Relaxed structures from a DFT study of interstitial H in amorphous In-Zn oxide (In:Zn = 1:3)

They can include metastable forms and reference structures, such as a clean host or a free molecule. Learned potentials proposed many of the starting structures, and made any amorphous part.

A periodic cell (HIn18O81Zn54, charge +1), relaxed in r2SCAN:
154
Lattice="12.3963 0 0 0 12.3963 0 0 0 12.3963" pbc="T T T"
Zn 5.491 2.049 0.121
O 10.413 2.114 0.229
O 2.539 4.545 0.172
In 10.114 6.816 0.162
O 1.75 7.279 0.202
O 11.116 8.738 0.219
O 1.539 1.499 0.355
Zn 7.248 4.456 0.389
Zn 5.161 11.319 0.442
O 9.088 5.036 0.588
Zn 3.321 8.219 0.93
Zn 7.092 8.807 0.907
Zn 0.62 5.713 1
Zn 8.683 2.209 1.149
O 1.195 10.284 1.096
Zn 12.217 2.042 1.214
O 4.646 6.707 1.248
O 4.626 0.695 1.338
O 5.665 3.742 1.328
Zn 12.158 11.549 1.363
O 8.716 8.063 1.533
O 6.529 10.505 1.567
Zn 2.743 0.962 1.819
O 12.032 3.872 1.814
In 3.798 4.752 1.768
In 8.425 11.206 1.845
O 11.377 6.589 2.026
Zn 10.501 8.975 2.063
O 7.905 0.732 2.179
O 10.426 10.943 2.286
In 10.182 4.665 2.377
O 1.897 5.484 2.636
O 12.1 0.653 2.665
Zn 5.938 0.612 2.754
O 8.568 3.374 2.784
O 3.333 8.539 2.844
Zn 1.96 9.989 2.897
O 6.81 6.039 3.069
O 2.27 2.39 3.215
Zn 0.942 3.895 3.267
In 5.163 7.387 3.298
O 2.317 11.927 3.278
In 6.451 4.031 3.445
In 8.31 7.387 3.608
O 4.394 4.426 3.752
Zn 10.768 12.118 3.848
Zn 8.372 1.738 3.859
O 10.051 8.601 3.916
O 6.656 8.675 3.874
O 6.441 2.033 4.047
In 2.18 7.025 3.995
O 0.801 8.647 3.978
O 9.81 5.743 4.126
In 11.528 7.102 4.174
In 1.032 1.02 4.278
O 5.556 11.851 4.304
Zn 3.596 2.946 4.585
Zn 3.702 11.627 4.608
O 9.861 1.117 4.847
O 12.366 2.965 4.793
Zn 6.659 10.357 4.754
O 8.507 11.07 4.771
O 3.98 6.914 5.021
O 0.635 6.002 5.173
O 11.798 11.032 5.308
O 3.922 1.312 5.546
Zn 8.505 5.131 5.513
Zn 5.846 0.968 5.614
In 10.039 9.883 5.608
O 2.913 10.209 5.62
O 6.636 4.386 5.686
Zn 10.702 2.576 5.803
H 2.859 5 5.797
O 8.209 7.016 5.794
In 0.911 9.555 5.943
Zn 8.649 0.121 6.132
Zn 0.618 4.205 6.091
O 2.662 4.129 6.183
O 11.472 8.112 6.227
O 1.136 0.69 6.312
Zn 5.183 5.479 6.276
O 9.285 3.738 6.522
In 3.918 8.679 6.596
O 5.868 9.862 6.594
O 7.235 1.149 6.877
Zn 9.823 7.299 6.903
Zn 7.422 3.077 6.994
O 1.949 7.967 7.138
In 7.056 8.182 7.076
Zn 12.153 11.993 7.139
Zn 0.338 6.731 7.165
O 5.205 7.195 7.184
O 8.963 9.098 7.247
In 2.911 1.067 7.298
O 10.012 11.756 7.357
O 11.097 2.329 7.75
O 0.03 4.83 7.823
O 0.985 10.487 7.927
Zn 10.467 4.258 8.097
Zn 2.787 4.291 8.26
O 4.643 4.786 8.264
Zn 5.579 10.799 8.305
O 9.836 6.16 8.39
O 4.233 12.293 8.402
Zn 9.104 10.521 8.572
Zn 10.319 0.821 8.655
Zn 0.326 2.314 8.731
O 2.259 2.421 8.685
O 7.167 3.65 8.872
Zn 1.479 8.591 8.949
O 4.035 9.567 8.892
Zn 5.087 6.572 9.006
O 7.033 7.213 8.983
Zn 2.658 10.993 8.985
O 0.021 7.321 9.125
O 12.157 0.226 9.163
O 7.297 10.388 9.368
Zn 10.61 7.773 9.529
In 8.248 5.638 9.729
O 10.513 9.772 9.721
Zn 12.23 10.721 9.653
Zn 5.421 3.873 9.813
O 2.03 4.896 9.937
Zn 0.2 5.527 9.861
O 8.979 0.639 10.038
O 9.7 3.987 10.049
In 8.225 2.536 10.221
Zn 4.255 0.656 10.256
Zn 7.606 8.598 10.254
O 4.154 7.057 10.598
O 1.236 9.636 10.578
O 2.455 12.214 10.572
O 0.195 2.655 10.682
Zn 4.52 9.013 10.696
O 9.127 7.39 10.782
Zn 7.463 11.745 10.796
O 4.36 2.568 10.871
Zn 0.64 0.656 11.034
O 6.556 5.182 11.058
In 2.241 3.049 11.178
Zn 2.635 6.12 11.308
O 5.756 12.384 11.283
Zn 11.037 3.711 11.517
O 6.282 8.459 11.641
Zn 10.329 10.152 11.61
Zn 10.082 0.454 11.707
O 11.761 5.545 11.674
O 11.695 11.779 11.846
Zn 5.593 6.617 11.933
Zn 2.254 10.841 11.922
O 7.405 2.486 12.09
O 8.839 11.271 12.136
Zn 0.597 8.739 12.244
O 3.894 9.872 12.337

A periodic cell (HIn18O81Zn54, charge +1), relaxed in HSE06:
154
Lattice="12.3963 0 0 0 12.3963 0 0 0 12.3963" pbc="T T T"
Zn 5.493 2.064 0.127
O 10.428 2.123 0.193
O 2.57 4.537 0.17
In 10.084 6.841 0.176
O 1.753 7.285 0.204
O 11.111 8.735 0.229
O 1.544 1.513 0.365
Zn 7.253 4.466 0.405
Zn 5.148 11.372 0.376
O 9.084 5.065 0.623
Zn 3.333 8.215 0.935
Zn 0.595 5.749 1.009
Zn 8.718 2.253 1.142
O 1.187 10.291 1.086
Zn 12.214 2.045 1.227
O 4.643 0.717 1.331
O 5.665 3.756 1.328
O 4.654 6.686 1.292
Zn 6.916 8.873 1.267
Zn 12.159 11.556 1.358
O 8.697 8.079 1.534
O 6.552 10.75 1.57
In 8.5 11.277 1.668
Zn 2.772 0.987 1.826
O 12 3.868 1.841
In 3.793 4.745 1.764
O 11.357 6.601 2.043
Zn 10.455 8.974 2.074
O 8.003 0.754 2.158
O 10.426 10.941 2.273
In 10.176 4.691 2.393
O 1.888 5.49 2.615
Zn 6.012 0.467 2.714
O 12.103 0.649 2.682
O 8.581 3.393 2.794
O 3.31 8.541 2.828
Zn 1.959 9.997 2.875
O 2.272 2.414 3.22
O 6.808 5.987 3.185
Zn 0.928 3.91 3.268
In 5.122 7.266 3.343
O 2.325 11.938 3.277
In 6.424 3.973 3.435
O 6.613 8.705 3.466
In 8.301 7.373 3.579
O 4.394 4.455 3.728
Zn 8.397 1.739 3.841
In 2.131 7.052 3.938
O 10.018 8.592 3.937
Zn 10.777 12.095 3.859
O 6.454 1.978 3.979
O 0.77 8.667 3.98
O 9.791 5.764 4.136
In 11.507 7.118 4.179
In 1.054 1.037 4.262
O 5.549 11.805 4.319
Zn 3.576 3.003 4.603
Zn 3.699 11.583 4.598
Zn 6.646 10.267 4.664
O 0.004 2.966 4.823
O 8.467 10.988 4.84
O 9.854 1.087 4.861
O 3.891 6.987 5.001
O 0.619 6.013 5.129
O 11.773 10.988 5.328
O 3.932 1.37 5.548
Zn 8.452 5.118 5.475
Zn 5.845 0.974 5.563
In 10.024 9.853 5.636
O 2.916 10.179 5.633
O 6.645 4.27 5.709
Zn 10.715 2.561 5.795
H 2.925 5.104 5.825
O 8.104 7.025 5.762
In 0.92 9.55 5.939
Zn 8.631 0.068 6.129
Zn 0.661 4.245 6.083
O 2.714 4.233 6.196
O 11.442 8.077 6.224
O 1.157 0.636 6.271
O 9.306 3.759 6.495
In 3.905 8.585 6.521
O 5.848 9.75 6.526
Zn 5.328 5.29 6.562
Zn 9.767 7.254 6.831
O 7.225 1.116 6.853
Zn 7.51 3.01 7.027
O 1.937 7.963 7.136
Zn 12.162 11.973 7.127
Zn 0.317 6.738 7.156
O 5.201 7.114 7.183
In 7.044 8.153 7.162
In 2.91 1.047 7.263
O 8.955 9.046 7.265
O 10 11.725 7.367
O 11.097 2.339 7.745
O 0.026 4.845 7.81
O 0.994 10.47 7.922
Zn 10.468 4.278 8.077
Zn 5.556 10.741 8.246
Zn 2.776 4.28 8.278
O 4.635 4.785 8.384
O 9.777 6.172 8.361
O 4.212 12.265 8.361
Zn 10.315 0.815 8.609
O 2.256 2.412 8.62
Zn 9.1 10.478 8.573
Zn 0.327 2.296 8.728
O 7.186 3.661 8.889
Zn 1.447 8.585 8.939
O 4.077 9.544 8.936
Zn 2.686 10.961 8.98
O 12.154 0.229 9.142
Zn 5.04 6.624 9.053
O 6.986 7.254 9.069
O 12.394 7.317 9.121
O 7.283 10.356 9.354
Zn 10.581 7.777 9.488
Zn 12.243 10.727 9.633
In 8.244 5.669 9.742
O 10.533 9.769 9.704
Zn 5.459 3.874 9.891
Zn 0.209 5.547 9.873
O 8.975 0.703 9.998
O 2.03 4.899 9.956
O 9.715 4.034 10.054
Zn 4.249 0.662 10.212
In 8.261 2.59 10.25
Zn 7.573 8.608 10.397
O 1.231 9.631 10.571
O 2.459 12.206 10.558
O 0.225 2.654 10.675
O 4.18 7.084 10.677
Zn 7.466 11.784 10.706
O 9.133 7.389 10.783
Zn 4.565 9.035 10.753
O 4.341 2.563 10.875
Zn 0.669 0.659 11.027
O 6.578 5.209 11.084
O 5.765 0.014 11.222
In 2.242 3.057 11.201
Zn 2.655 6.115 11.331
Zn 11.063 3.728 11.513
Zn 10.125 0.481 11.623
Zn 10.376 10.147 11.588
O 11.76 5.561 11.693
O 6.313 8.512 11.84
O 11.714 11.795 11.835
Zn 2.247 10.827 11.905
Zn 5.643 6.663 11.985
O 8.879 11.297 12.016
O 7.415 2.511 12.091
Zn 0.594 8.739 12.249
O 3.893 9.899 12.357

A periodic cell (HIn18O81Zn54, charge +1), relaxed in r2SCAN:
154
Lattice="12.3963 0 0 0 12.3963 0 0 0 12.3963" pbc="T T T"
Zn 5.537 1.956 0.029
O 2.505 4.542 0.14
O 10.458 2.091 0.192
Zn 7.327 4.412 0.22
In 10.117 6.854 0.164
O 1.591 1.484 0.339
O 1.815 7.281 0.26
O 11.144 8.751 0.252
Zn 5.149 11.353 0.404
O 9.093 5.07 0.603
Zn 0.642 5.713 1
Zn 3.408 8.192 0.994
Zn 8.768 2.153 1.13
O 5.661 3.752 1.118
O 1.256 10.272 1.117
Zn 12.271 2.031 1.188
O 4.745 6.631 1.333
Zn 6.93 8.859 1.267
O 4.684 0.719 1.361
Zn 12.234 11.55 1.359
O 8.728 8.083 1.542
O 6.556 10.728 1.591
In 3.754 4.703 1.719
Zn 2.794 0.958 1.821
O 12.039 3.855 1.798
In 8.513 11.254 1.765
O 11.405 6.584 2.034
Zn 10.516 8.994 2.089
O 7.965 0.755 2.231
O 10.483 10.963 2.281
In 10.216 4.69 2.375
O 1.915 5.456 2.646
O 12.152 0.657 2.663
O 8.627 3.347 2.736
Zn 6.018 0.473 2.758
O 3.393 8.458 2.907
Zn 2.052 9.957 2.915
In 6.5 3.896 3.04
O 2.301 2.414 3.191
Zn 0.925 3.887 3.273
O 2.368 11.916 3.285
In 5.2 7.144 3.405
O 6.944 5.862 3.466
O 6.646 8.647 3.466
O 4.518 4.374 3.632
In 8.388 7.394 3.587
Zn 8.432 1.759 3.899
O 10.099 8.614 3.948
Zn 10.842 12.11 3.861
In 2.208 6.974 4.037
O 0.84 8.615 3.988
O 6.509 2.105 4.115
O 9.833 5.746 4.14
In 11.571 7.09 4.181
In 1.091 1.03 4.276
O 5.608 11.794 4.322
Zn 3.58 3.019 4.593
Zn 6.671 10.228 4.651
Zn 3.718 11.661 4.679
O 0.013 2.979 4.813
O 8.503 10.969 4.776
O 9.901 1.087 4.872
O 3.987 6.808 5.083
O 0.677 5.965 5.192
O 11.855 11.035 5.342
O 3.986 1.266 5.438
H 6.103 3.533 5.386
Zn 8.284 5.111 5.36
Zn 5.883 0.895 5.614
O 2.954 10.16 5.614
In 10.082 9.884 5.68
Zn 10.726 2.628 5.761
O 8.131 7.002 5.767
In 0.95 9.521 5.942
O 6.365 4.246 5.997
Zn 8.638 0.045 6.085
Zn 0.906 4.165 6.083
O 11.488 8.072 6.227
O 1.24 0.744 6.314
O 2.831 3.756 6.347
O 9.204 3.77 6.382
Zn 4.706 5.374 6.402
O 5.917 9.805 6.536
In 3.943 8.674 6.666
Zn 9.806 7.225 6.794
O 7.261 1.086 6.887
Zn 7.557 2.974 7.136
Zn 12.304 12.008 7.131
In 2.993 1.452 7.217
Zn 0.365 6.68 7.154
O 5.192 7.151 7.238
O 1.972 7.949 7.171
In 7.057 8.135 7.162
O 8.99 9.012 7.289
O 9.975 11.661 7.318
O 11.024 2.357 7.733
O 0.083 4.766 7.803
O 1.024 10.466 7.928
Zn 10.484 4.289 8.014
Zn 5.602 10.857 8.229
Zn 2.694 4.302 8.302
O 9.811 6.134 8.323
O 4.224 12.395 8.279
O 4.56 4.807 8.407
Zn 10.317 0.754 8.535
Zn 9.079 10.475 8.586
Zn 0.26 2.346 8.743
Zn 2.711 11.089 8.828
O 2.211 2.4 8.864
O 7.2 3.631 8.93
O 4.106 9.64 8.894
Zn 1.454 8.591 8.961
O 12.153 0.224 9.107
Zn 5.09 6.579 9.077
O 7.02 7.257 9.081
O 12.383 7.311 9.073
Zn 10.586 7.808 9.448
O 7.277 10.381 9.381
In 8.272 5.659 9.717
O 10.535 9.792 9.714
Zn 12.266 10.728 9.665
Zn 5.44 3.857 9.843
Zn 0.164 5.558 9.873
O 9.022 0.621 9.982
O 1.988 4.955 9.964
O 9.746 4.036 10.053
Zn 4.252 0.663 10.166
In 8.344 2.531 10.222
Zn 7.592 8.614 10.398
O 2.483 12.163 10.53
O 1.212 9.582 10.604
O 0.174 2.635 10.705
O 4.197 7.113 10.682
Zn 4.569 9.059 10.712
O 9.165 7.402 10.76
Zn 7.479 11.767 10.775
O 4.374 2.549 10.855
Zn 0.71 0.646 11.001
O 6.565 5.227 11.022
In 2.246 3.044 11.134
O 5.763 0.032 11.25
Zn 2.649 6.155 11.307
Zn 11.079 3.73 11.53
Zn 10.179 0.45 11.611
Zn 10.375 10.141 11.604
O 11.767 5.575 11.698
O 6.335 8.51 11.842
O 11.77 11.766 11.825
Zn 2.274 10.791 11.877
Zn 5.664 6.66 11.986
O 7.479 2.446 12.072
O 8.896 11.307 12.082
Zn 0.633 8.718 12.305
O 3.924 9.867 12.368

A periodic cell (HIn18O81Zn54, charge +1), relaxed in HSE06:
154
Lattice="12.3963 0 0 0 12.3963 0 0 0 12.3963" pbc="T T T"
Zn 5.527 1.978 0.026
O 2.541 4.536 0.148
O 10.453 2.093 0.2
Zn 7.325 4.429 0.217
In 10.12 6.842 0.16
O 1.812 7.277 0.25
O 11.13 8.738 0.251
O 1.59 1.493 0.352
Zn 5.165 11.363 0.401
O 9.105 5.067 0.606
Zn 0.64 5.728 1.014
Zn 3.396 8.194 0.995
Zn 8.76 2.188 1.134
O 5.668 3.777 1.129
O 1.247 10.257 1.124
Zn 12.263 2.028 1.209
Zn 6.962 8.854 1.241
O 4.745 6.644 1.328
O 4.689 0.73 1.36
Zn 12.222 11.532 1.368
O 8.726 8.041 1.545
O 6.586 10.715 1.562
In 3.765 4.728 1.732
In 8.51 11.299 1.715
Zn 2.796 0.963 1.835
O 12.023 3.854 1.817
O 11.401 6.58 2.045
Zn 10.478 8.981 2.086
O 7.962 0.772 2.225
O 10.447 10.951 2.272
In 10.212 4.701 2.376
O 12.141 0.635 2.676
O 8.616 3.374 2.741
O 1.922 5.46 2.65
Zn 6.015 0.509 2.767
O 3.385 8.447 2.909
Zn 2.045 9.95 2.923
In 6.487 3.916 3.048
O 2.279 2.399 3.208
Zn 0.922 3.888 3.277
O 2.36 11.913 3.291
O 6.909 5.886 3.432
In 5.196 7.191 3.389
O 6.658 8.655 3.474
O 4.503 4.335 3.628
In 8.374 7.379 3.59
Zn 8.431 1.78 3.89
O 10.089 8.585 3.948
Zn 10.819 12.091 3.862
O 0.848 8.593 4.007
O 6.508 2.127 4.116
O 9.825 5.747 4.136
In 2.214 6.962 4.051
In 11.573 7.084 4.18
In 1.078 1.026 4.274
O 5.61 11.799 4.308
Zn 3.561 3 4.607
Zn 6.683 10.244 4.649
Zn 3.715 11.667 4.683
O 0.005 2.967 4.815
O 8.52 10.96 4.808
O 9.889 1.086 4.864
O 4.005 6.793 5.057
O 0.675 5.952 5.175
O 11.837 10.991 5.335
H 6.132 3.535 5.375
Zn 8.32 5.106 5.38
O 3.982 1.245 5.453
Zn 5.882 0.896 5.605
O 2.953 10.152 5.611
In 10.081 9.851 5.661
Zn 10.73 2.602 5.777
O 8.116 6.996 5.768
In 0.954 9.517 5.939
O 6.396 4.248 5.978
Zn 8.667 0.038 6.102
Zn 0.88 4.154 6.095
O 11.479 8.047 6.217
O 1.222 0.705 6.297
O 2.777 3.671 6.365
O 9.22 3.763 6.404
Zn 4.778 5.419 6.384
O 5.918 9.811 6.542
In 3.937 8.704 6.692
Zn 9.792 7.22 6.795
O 7.268 1.082 6.868
Zn 7.564 2.964 7.139
Zn 0.36 6.684 7.148
In 7.058 8.15 7.149
Zn 12.272 11.986 7.128
In 2.954 1.441 7.203
O 5.188 7.19 7.229
O 1.97 7.959 7.154
O 8.99 9.015 7.269
O 10.015 11.677 7.336
O 11.043 2.357 7.746
O 0.074 4.784 7.804
O 1.018 10.46 7.925
Zn 10.488 4.289 8.023
Zn 5.596 10.866 8.23
O 4.205 0.006 8.276
Zn 2.72 4.267 8.305
O 9.805 6.14 8.329
O 4.573 4.819 8.372
Zn 10.327 0.766 8.562
Zn 9.103 10.466 8.572
Zn 0.271 2.317 8.772
Zn 2.704 11.102 8.838
O 2.221 2.373 8.875
O 7.204 3.618 8.932
Zn 1.434 8.598 8.949
O 4.098 9.647 8.889
O 12.162 0.226 9.126
Zn 5.099 6.585 9.062
O 7.031 7.257 9.053
O 12.388 7.307 9.08
O 7.295 10.388 9.366
Zn 10.592 7.8 9.459
In 8.279 5.673 9.717
O 10.541 9.785 9.718
Zn 12.268 10.732 9.669
Zn 5.444 3.862 9.822
Zn 0.187 5.553 9.868
O 9.018 0.664 9.989
O 2.006 4.938 9.967
O 9.738 4.049 10.061
Zn 4.24 0.675 10.162
In 8.342 2.559 10.241
Zn 7.591 8.612 10.378
O 2.482 12.158 10.546
O 1.208 9.582 10.604
O 0.187 2.643 10.724
O 4.197 7.112 10.665
Zn 4.56 9.056 10.713
Zn 7.481 11.786 10.746
O 4.37 2.564 10.848
O 9.165 7.394 10.766
Zn 0.722 0.649 11.026
O 6.579 5.24 11.01
In 2.247 3.054 11.15
O 5.761 0.035 11.236
Zn 2.664 6.142 11.315
Zn 11.078 3.736 11.538
Zn 10.185 0.459 11.607
Zn 10.386 10.143 11.605
O 11.773 5.579 11.7
O 6.34 8.511 11.823
O 11.768 11.769 11.835
Zn 2.272 10.771 11.881
Zn 5.657 6.672 11.971
O 7.474 2.464 12.074
O 8.902 11.317 12.056
Zn 0.623 8.714 12.303
O 3.929 9.87 12.37

A periodic cell (HIn18O81Zn54, charge -1), relaxed in r2SCAN:
154
Lattice="12.3963 0 0 0 12.3963 0 0 0 12.3963" pbc="T T T"
O 2.617 4.539 0.115
O 1.762 7.251 0.136
Zn 5.532 2.008 0.159
In 10.128 6.83 0.156
O 11.129 8.756 0.203
O 10.423 2.117 0.289
O 1.605 1.487 0.401
Zn 7.291 4.462 0.425
Zn 5.188 11.292 0.475
O 9.138 5.031 0.582
Zn 7.174 8.81 0.797
Zn 3.319 8.188 0.871
Zn 0.647 5.721 0.963
O 1.223 10.264 1.111
Zn 12.264 2.036 1.207
Zn 8.676 2.187 1.157
O 4.669 6.705 1.183
O 5.721 3.713 1.339
O 4.671 0.664 1.377
Zn 12.219 11.557 1.402
O 8.759 8.095 1.521
O 6.562 10.437 1.588
In 3.837 4.739 1.73
O 12.111 3.881 1.779
Zn 2.803 1.004 1.891
In 8.439 11.19 1.919
O 11.421 6.604 1.994
Zn 10.557 8.994 2.055
O 7.909 0.721 2.206
In 10.253 4.629 2.344
O 10.46 10.96 2.313
O 1.923 5.504 2.578
O 12.168 0.667 2.689
Zn 5.943 0.629 2.819
O 8.618 3.372 2.773
O 3.37 8.539 2.77
O 6.878 6.07 2.909
Zn 2.055 10.01 2.91
In 5.224 7.422 3.19
O 2.373 2.473 3.308
Zn 0.992 3.925 3.28
O 2.354 11.949 3.295
In 6.491 4.069 3.44
In 8.363 7.365 3.584
O 4.429 4.527 3.696
Zn 8.394 1.759 3.876
O 10.104 8.584 3.891
Zn 10.85 12.141 3.871
In 2.245 6.993 3.974
O 0.859 8.619 3.967
O 6.702 8.614 3.999
O 6.474 2.063 4.067
O 9.914 5.728 4.075
In 11.603 7.092 4.152
In 1.11 1.097 4.313
O 5.587 11.843 4.34
O 12.323 2.978 4.737
Zn 3.697 11.706 4.717
Zn 6.653 10.344 4.771
O 8.51 11.061 4.75
O 9.883 1.113 4.853
Zn 3.599 3.173 4.856
O 4.062 7.006 4.925
O 0.71 5.955 5.143
O 11.798 10.994 5.316
O 3.911 1.222 5.494
Zn 8.693 5.121 5.478
Zn 5.823 1.025 5.641
O 6.854 4.511 5.561
In 10.036 9.863 5.581
O 2.952 10.145 5.562
Zn 10.745 2.556 5.834
O 8.367 7.02 5.759
In 0.95 9.544 5.928
Zn 5.045 5.396 6.004
Zn 8.64 0.131 6.112
Zn 0.66 4.161 6.114
H 4.633 3.823 6.163
O 11.528 8.097 6.203
O 1.166 0.612 6.316
O 2.376 3.425 6.518
In 3.971 8.615 6.546
O 9.35 3.722 6.571
O 5.887 9.798 6.62
O 7.263 1.217 6.853
Zn 7.404 3.172 6.939
Zn 9.906 7.32 6.943
In 7.074 8.078 6.981
Zn 0.397 6.725 7.147
O 5.234 7.043 7.092
O 1.998 7.948 7.137
Zn 12.164 11.978 7.138
O 8.965 9.096 7.232
In 2.878 1.378 7.261
O 10.001 11.77 7.343
O 11.162 2.306 7.788
O 12.357 4.898 7.799
O 0.993 10.456 7.916
Zn 10.486 4.257 8.126
Zn 2.749 4.209 8.281
Zn 5.546 10.835 8.268
O 4.197 12.372 8.339
O 9.834 6.185 8.426
Zn 9.093 10.528 8.545
O 4.528 4.756 8.606
Zn 10.331 0.804 8.663
Zn 0.333 2.244 8.846
O 7.163 3.685 8.864
O 7.027 7.22 8.944
Zn 1.544 8.601 8.946
O 4.012 9.605 8.856
Zn 2.666 11.101 8.86
O 2.259 2.275 9.031
Zn 5.077 6.546 8.951
O 0.024 7.38 9.113
O 12.147 0.172 9.186
O 7.295 10.433 9.347
Zn 10.613 7.795 9.554
Zn 12.25 10.674 9.644
In 8.238 5.645 9.722
O 10.492 9.796 9.729
Zn 0.146 5.569 9.827
O 1.925 4.869 9.933
Zn 5.441 3.85 9.971
O 9.001 0.64 10.061
O 9.703 3.984 10.054
Zn 4.245 0.65 10.232
In 8.222 2.534 10.18
Zn 7.609 8.625 10.172
O 4.151 7.113 10.558
O 1.228 9.611 10.589
O 2.46 12.165 10.575
Zn 4.515 9.059 10.651
O 0.143 2.592 10.793
O 9.11 7.412 10.788
Zn 7.473 11.739 10.821
O 4.407 2.503 10.969
Zn 0.677 0.609 11.071
O 6.615 5.199 11.109
In 2.25 3.01 11.174
Zn 2.659 6.093 11.22
O 5.742 12.325 11.281
Zn 11.027 3.714 11.537
O 6.3 8.494 11.575
Zn 10.344 10.194 11.62
Zn 10.09 0.475 11.743
O 11.741 5.564 11.656
Zn 5.601 6.654 11.867
Zn 2.272 10.804 11.912
O 11.7 11.794 11.9
O 7.436 2.469 12.07
Zn 0.609 8.723 12.248
O 8.84 11.282 12.181
O 3.92 9.86 12.329

A periodic cell (HIn18O81Zn54, charge -1), relaxed in HSE06:
154
Lattice="12.3963 0 0 0 12.3963 0 0 0 12.3963" pbc="T T T"
O 2.663 4.522 0.116
O 1.764 7.248 0.14
Zn 5.52 2.047 0.168
In 10.123 6.83 0.155
O 11.123 8.745 0.209
O 10.429 2.118 0.278
O 1.601 1.496 0.41
Zn 7.293 4.478 0.436
Zn 5.186 11.321 0.428
O 9.143 5.043 0.605
Zn 3.323 8.183 0.88
Zn 7.137 8.823 0.877
Zn 0.63 5.748 0.986
O 1.218 10.255 1.116
Zn 12.26 2.038 1.23
Zn 8.692 2.218 1.162
O 4.681 6.705 1.195
O 5.721 3.736 1.348
O 4.68 0.678 1.365
Zn 12.216 11.55 1.408
O 8.752 8.07 1.514
O 6.594 10.522 1.534
In 3.841 4.753 1.74
O 12.086 3.885 1.802
In 8.47 11.244 1.795
Zn 2.81 1.009 1.9
O 11.41 6.612 2.01
Zn 10.526 8.98 2.059
O 7.94 0.735 2.198
O 10.438 10.95 2.303
In 10.245 4.653 2.361
O 1.926 5.508 2.576
O 12.157 0.652 2.707
Zn 5.965 0.586 2.806
O 8.626 3.388 2.782
O 3.358 8.519 2.777
Zn 2.057 10.002 2.91
O 6.865 6.054 2.958
In 5.212 7.4 3.2
O 2.355 2.465 3.313
Zn 0.986 3.928 3.283
O 2.35 11.948 3.299
In 6.469 4.054 3.447
In 8.348 7.37 3.576
O 4.416 4.517 3.695
O 6.701 8.665 3.814
Zn 8.396 1.769 3.869
O 10.092 8.571 3.902
Zn 10.83 12.121 3.881
O 6.472 2.052 4.036
In 2.239 6.988 3.975
O 0.858 8.607 3.984
O 9.901 5.748 4.083
In 11.599 7.095 4.158
In 1.105 1.1 4.309
O 5.585 11.828 4.337
O 12.324 2.973 4.749
Zn 3.694 11.703 4.72
Zn 6.665 10.325 4.75
O 8.51 11.035 4.832
O 9.87 1.104 4.858
Zn 3.593 3.166 4.869
O 4.056 7.007 4.921
O 0.707 5.948 5.122
O 11.783 10.958 5.327
O 3.906 1.213 5.503
Zn 8.66 5.125 5.461
Zn 5.824 1.026 5.613
O 6.846 4.484 5.558
In 10.032 9.834 5.589
O 2.95 10.129 5.563
O 8.298 7.037 5.744
Zn 10.737 2.55 5.832
In 0.955 9.537 5.927
Zn 5.057 5.39 6.011
Zn 8.646 0.121 6.138
Zn 0.659 4.161 6.121
H 4.621 3.817 6.196
O 11.514 8.067 6.198
O 1.164 0.598 6.298
O 2.363 3.409 6.533
In 3.966 8.6 6.528
O 9.353 3.741 6.56
O 5.885 9.763 6.6
O 7.257 1.22 6.836
Zn 9.871 7.29 6.901
Zn 7.418 3.166 6.954
In 7.071 8.08 7.037
Zn 0.387 6.726 7.143
O 5.23 7.048 7.095
O 1.995 7.95 7.123
Zn 12.164 11.966 7.134
O 8.975 9.07 7.242
In 2.861 1.372 7.251
O 10.016 11.775 7.369
O 11.17 2.321 7.787
O 12.353 4.907 7.8
O 0.997 10.449 7.911
Zn 10.481 4.267 8.115
Zn 5.535 10.819 8.25
Zn 2.764 4.184 8.298
O 4.181 12.368 8.319
O 9.81 6.193 8.413
Zn 9.115 10.508 8.541
O 4.529 4.755 8.63
Zn 10.342 0.818 8.657
Zn 0.337 2.243 8.855
O 7.185 3.689 8.883
Zn 1.526 8.601 8.934
O 4.024 9.602 8.868
Zn 2.677 11.095 8.869
O 2.27 2.256 9.033
Zn 5.062 6.545 8.953
O 7.015 7.221 8.971
O 0.024 7.375 9.113
O 12.155 0.181 9.189
O 7.308 10.415 9.328
Zn 10.608 7.792 9.533
Zn 12.262 10.683 9.636
In 8.242 5.657 9.727
O 10.513 9.79 9.724
Zn 0.161 5.575 9.833
O 1.928 4.858 9.949
O 9.001 0.693 10.046
Zn 5.457 3.853 9.979
O 9.711 4.011 10.064
Zn 4.239 0.661 10.211
In 8.239 2.575 10.216
Zn 7.604 8.62 10.208
O 4.154 7.113 10.572
O 1.225 9.605 10.588
O 2.463 12.156 10.584
Zn 4.524 9.055 10.666
O 0.161 2.6 10.798
O 9.121 7.403 10.787
Zn 7.483 11.763 10.761
O 4.405 2.506 10.967
Zn 0.698 0.616 11.079
O 6.633 5.208 11.116
In 2.255 3.015 11.181
Zn 2.672 6.079 11.24
O 5.746 12.317 11.227
Zn 11.043 3.724 11.545
O 6.311 8.497 11.617
Zn 10.381 10.191 11.611
Zn 10.124 0.492 11.697
O 11.743 5.576 11.669
Zn 5.607 6.662 11.867
Zn 2.27 10.783 11.908
O 11.715 11.798 11.902
O 7.437 2.487 12.082
O 8.87 11.301 12.108
Zn 0.606 8.718 12.251
O 3.921 9.86 12.336
